Relaxed structures from a DFT study of CH3C(CH)CH3 adsorbed on Ir(111)

They can include metastable forms and reference structures, such as a clean host or a free molecule. Learned potentials proposed many of the starting structures, and made any amorphous part.

A slab (C4H7Ir96), relaxed in rev-vdW-DF2 with the first 64 atoms held:
107
Lattice="10.9144 0 0 -5.4572 9.4522 0 0 0 27.5" pbc="T T F"
Ir 1.364 0.788 6
Ir 4.093 0.788 6
Ir 6.822 0.788 6
Ir 9.55 0.788 6
Ir 0 3.151 6
Ir 2.729 3.151 6
Ir 5.457 3.151 6
Ir 8.186 3.151 6
Ir -1.364 5.514 6
Ir 1.364 5.514 6
Ir 4.093 5.514 6
Ir 6.822 5.514 6
Ir -2.729 7.877 6
Ir 0 7.877 6
Ir 2.729 7.877 6
Ir 5.457 7.877 6
Ir 0 0 8.228
Ir 2.729 0 8.228
Ir 5.457 0 8.228
Ir 8.186 0 8.228
Ir -1.364 2.363 8.228
Ir 1.364 2.363 8.228
Ir 4.093 2.363 8.228
Ir 6.822 2.363 8.228
Ir -2.729 4.726 8.228
Ir 0 4.726 8.228
Ir 2.729 4.726 8.228
Ir 5.457 4.726 8.228
Ir -4.093 7.089 8.228
Ir -1.364 7.089 8.228
Ir 1.364 7.089 8.228
Ir 4.093 7.089 8.228
Ir 0 1.575 10.456
Ir 2.729 1.575 10.456
Ir 5.457 1.575 10.456
Ir 8.186 1.575 10.456
Ir -1.364 3.938 10.456
Ir 1.364 3.938 10.456
Ir 4.093 3.938 10.456
Ir 6.822 3.938 10.456
Ir -2.729 6.301 10.456
Ir 0 6.301 10.456
Ir 2.729 6.301 10.456
Ir 5.457 6.301 10.456
Ir -4.093 8.665 10.456
Ir -1.364 8.665 10.456
Ir 1.364 8.665 10.456
Ir 4.093 8.665 10.456
Ir 1.364 0.788 12.684
Ir 4.093 0.788 12.684
Ir 6.822 0.788 12.684
Ir 9.55 0.788 12.684
Ir 0 3.151 12.684
Ir 2.729 3.151 12.684
Ir 5.457 3.151 12.684
Ir 8.186 3.151 12.684
Ir -1.364 5.514 12.684
Ir 1.364 5.514 12.684
Ir 4.093 5.514 12.684
Ir 6.822 5.514 12.684
Ir -2.729 7.877 12.684
Ir 0 7.877 12.684
Ir 2.729 7.877 12.684
Ir 5.457 7.877 12.684
Ir 5.471 0.006 14.91
Ir 8.187 0.006 14.904
Ir 1.366 2.355 14.911
Ir 4.107 2.362 14.897
Ir 6.824 2.364 14.916
Ir 9.541 2.357 14.896
Ir -0.004 4.714 14.901
Ir 2.738 4.717 14.904
Ir 5.467 4.713 14.903
Ir 8.183 4.709 14.908
Ir -4.088 7.082 14.894
Ir -1.361 7.083 14.903
Ir 1.368 7.09 14.891
Ir 4.098 7.083 14.907
Ir -5.456 9.449 14.897
Ir -2.718 9.451 14.897
Ir -0.002 1.562 17.082
Ir 2.756 1.558 17.08
Ir -1.334 3.934 17.073
Ir 1.376 3.926 17.082
Ir 4.089 3.934 17.072
Ir -2.712 6.307 17.079
Ir 0.013 6.285 17.08
Ir 2.738 6.286 17.081
Ir 5.47 6.308 17.077
Ir 1.38 8.61 17.067
Ir 4.112 8.648 17.087
Ir -4.079 8.66 17.078
Ir -1.359 8.651 17.086
Ir 5.471 1.548 17.186
Ir 8.199 1.542 17.186
Ir 6.827 3.985 17.18
C 6.842 1.855 18.744
C 6.845 3.272 19.214
H 6.834 1.05 19.503
H -1.887 3.401 19.477
H 4.667 3.415 19.502
C 5.609 3.684 20.013
C 8.092 3.681 19.996
H 5.605 4.768 20.203
H 8.105 4.766 20.179
H 5.613 3.162 20.989
H 8.099 3.166 20.976

A slab (C4H7Ir96), relaxed in rev-vdW-DF2 with the first 64 atoms held:
107
Lattice="10.9144 0 0 -5.4572 9.4522 0 0 0 27.5" pbc="T T F"
Ir 1.364 0.788 6
Ir 4.093 0.788 6
Ir 6.822 0.788 6
Ir 9.55 0.788 6
Ir 0 3.151 6
Ir 2.729 3.151 6
Ir 5.457 3.151 6
Ir 8.186 3.151 6
Ir -1.364 5.514 6
Ir 1.364 5.514 6
Ir 4.093 5.514 6
Ir 6.822 5.514 6
Ir -2.729 7.877 6
Ir 0 7.877 6
Ir 2.729 7.877 6
Ir 5.457 7.877 6
Ir 0 0 8.228
Ir 2.729 0 8.228
Ir 5.457 0 8.228
Ir 8.186 0 8.228
Ir -1.364 2.363 8.228
Ir 1.364 2.363 8.228
Ir 4.093 2.363 8.228
Ir 6.822 2.363 8.228
Ir -2.729 4.726 8.228
Ir 0 4.726 8.228
Ir 2.729 4.726 8.228
Ir 5.457 4.726 8.228
Ir -4.093 7.089 8.228
Ir -1.364 7.089 8.228
Ir 1.364 7.089 8.228
Ir 4.093 7.089 8.228
Ir 0 1.575 10.456
Ir 2.729 1.575 10.456
Ir 5.457 1.575 10.456
Ir 8.186 1.575 10.456
Ir -1.364 3.938 10.456
Ir 1.364 3.938 10.456
Ir 4.093 3.938 10.456
Ir 6.822 3.938 10.456
Ir -2.729 6.301 10.456
Ir 0 6.301 10.456
Ir 2.729 6.301 10.456
Ir 5.457 6.301 10.456
Ir -4.093 8.665 10.456
Ir -1.364 8.665 10.456
Ir 1.364 8.665 10.456
Ir 4.093 8.665 10.456
Ir 1.364 0.788 12.684
Ir 4.093 0.788 12.684
Ir 6.822 0.788 12.684
Ir 9.55 0.788 12.684
Ir 0 3.151 12.684
Ir 2.729 3.151 12.684
Ir 5.457 3.151 12.684
Ir 8.186 3.151 12.684
Ir -1.364 5.514 12.684
Ir 1.364 5.514 12.684
Ir 4.093 5.514 12.684
Ir 6.822 5.514 12.684
Ir -2.729 7.877 12.684
Ir 0 7.877 12.684
Ir 2.729 7.877 12.684
Ir 5.457 7.877 12.684
Ir 2.731 0.004 14.9
Ir 1.367 2.365 14.895
Ir 4.095 2.363 14.902
Ir 6.823 2.356 14.896
Ir 9.551 2.357 14.899
Ir -2.725 4.726 14.893
Ir 0.009 4.732 14.901
Ir 2.734 4.734 14.899
Ir 5.457 4.726 14.896
Ir -4.093 7.091 14.9
Ir -1.356 7.093 14.897
Ir 1.38 7.091 14.908
Ir 4.087 7.081 14.898
Ir 0.022 9.441 14.93
Ir 2.726 9.441 14.899
Ir 5.433 9.437 14.938
Ir 0.02 1.592 17.081
Ir 2.736 1.581 17.079
Ir 5.46 1.592 17.083
Ir 8.194 1.609 17.072
Ir -1.351 3.931 17.081
Ir 1.382 3.949 17.077
Ir 4.097 3.947 17.08
Ir 6.834 3.932 17.078
Ir -2.717 6.298 17.081
Ir -0.028 6.279 17.07
Ir 5.514 6.269 17.08
Ir -4.069 8.668 17.08
Ir -1.373 8.667 17.079
Ir 4.164 8.681 17.139
Ir 2.758 6.27 17.192
Ir 1.31 8.7 17.231
C 2.709 7.751 18.556
H 3.762 8.249 18.892
H 0.467 6.461 19.435
C 1.643 8.305 19.373
H 8.153 0.729 19.746
C 0.645 7.379 20.027
C 7.39 0.082 20.208
H -0.318 7.888 20.184
H 6.475 0.678 20.341
H 1.033 7.06 21.013
H 2.286 9.231 21.21

A slab (C4H7Ir96), relaxed in rev-vdW-DF2 with the first 64 atoms held:
107
Lattice="10.9144 0 0 -5.4572 9.4522 0 0 0 27.5" pbc="T T F"
Ir 1.364 0.788 6
Ir 4.093 0.788 6
Ir 6.822 0.788 6
Ir 9.55 0.788 6
Ir 0 3.151 6
Ir 2.729 3.151 6
Ir 5.457 3.151 6
Ir 8.186 3.151 6
Ir -1.364 5.514 6
Ir 1.364 5.514 6
Ir 4.093 5.514 6
Ir 6.822 5.514 6
Ir -2.729 7.877 6
Ir 0 7.877 6
Ir 2.729 7.877 6
Ir 5.457 7.877 6
Ir 0 0 8.228
Ir 2.729 0 8.228
Ir 5.457 0 8.228
Ir 8.186 0 8.228
Ir -1.364 2.363 8.228
Ir 1.364 2.363 8.228
Ir 4.093 2.363 8.228
Ir 6.822 2.363 8.228
Ir -2.729 4.726 8.228
Ir 0 4.726 8.228
Ir 2.729 4.726 8.228
Ir 5.457 4.726 8.228
Ir -4.093 7.089 8.228
Ir -1.364 7.089 8.228
Ir 1.364 7.089 8.228
Ir 4.093 7.089 8.228
Ir 0 1.575 10.456
Ir 2.729 1.575 10.456
Ir 5.457 1.575 10.456
Ir 8.186 1.575 10.456
Ir -1.364 3.938 10.456
Ir 1.364 3.938 10.456
Ir 4.093 3.938 10.456
Ir 6.822 3.938 10.456
Ir -2.729 6.301 10.456
Ir 0 6.301 10.456
Ir 2.729 6.301 10.456
Ir 5.457 6.301 10.456
Ir -4.093 8.665 10.456
Ir -1.364 8.665 10.456
Ir 1.364 8.665 10.456
Ir 4.093 8.665 10.456
Ir 1.364 0.788 12.684
Ir 4.093 0.788 12.684
Ir 6.822 0.788 12.684
Ir 9.55 0.788 12.684
Ir 0 3.151 12.684
Ir 2.729 3.151 12.684
Ir 5.457 3.151 12.684
Ir 8.186 3.151 12.684
Ir -1.364 5.514 12.684
Ir 1.364 5.514 12.684
Ir 4.093 5.514 12.684
Ir 6.822 5.514 12.684
Ir -2.729 7.877 12.684
Ir 0 7.877 12.684
Ir 2.729 7.877 12.684
Ir 5.457 7.877 12.684
Ir 0.006 0.006 14.894
Ir 2.734 0.003 14.909
Ir 8.189 -0.001 14.901
Ir -1.342 2.365 14.901
Ir 1.37 2.377 14.913
Ir 4.096 2.363 14.893
Ir 6.833 2.361 14.893
Ir -2.707 4.723 14.901
Ir 0.004 4.718 14.895
Ir 2.712 4.713 14.918
Ir 5.455 4.721 14.908
Ir -4.08 7.082 14.893
Ir -1.346 7.077 14.913
Ir 1.361 7.071 14.922
Ir 4.09 7.081 14.894
Ir 0.009 9.448 14.893
Ir 0.012 1.519 17.076
Ir 2.761 1.543 17.083
Ir 5.482 1.568 17.08
Ir 8.204 1.575 17.084
Ir 4.141 3.931 17.083
Ir 6.842 3.924 17.078
Ir -2.757 6.317 17.068
Ir 2.782 6.322 17.073
Ir 5.471 6.301 17.08
Ir -4.083 8.655 17.08
Ir -1.347 8.674 17.078
Ir 1.387 8.677 17.081
Ir 4.109 8.657 17.081
Ir -1.391 3.908 17.166
Ir 0.01 6.357 17.175
Ir 1.437 3.893 17.287
C -0.038 4.697 18.413
H 2.031 3.555 18.733
C -0.055 5.727 19.396
H -2.23 5.79 19.551
H 2.111 5.844 19.633
C -1.332 6.077 20.121
C 1.186 6.078 20.18
H -1.374 7.155 20.336
H 1.188 7.148 20.434
H -1.357 5.537 21.086
H 1.19 5.508 21.127
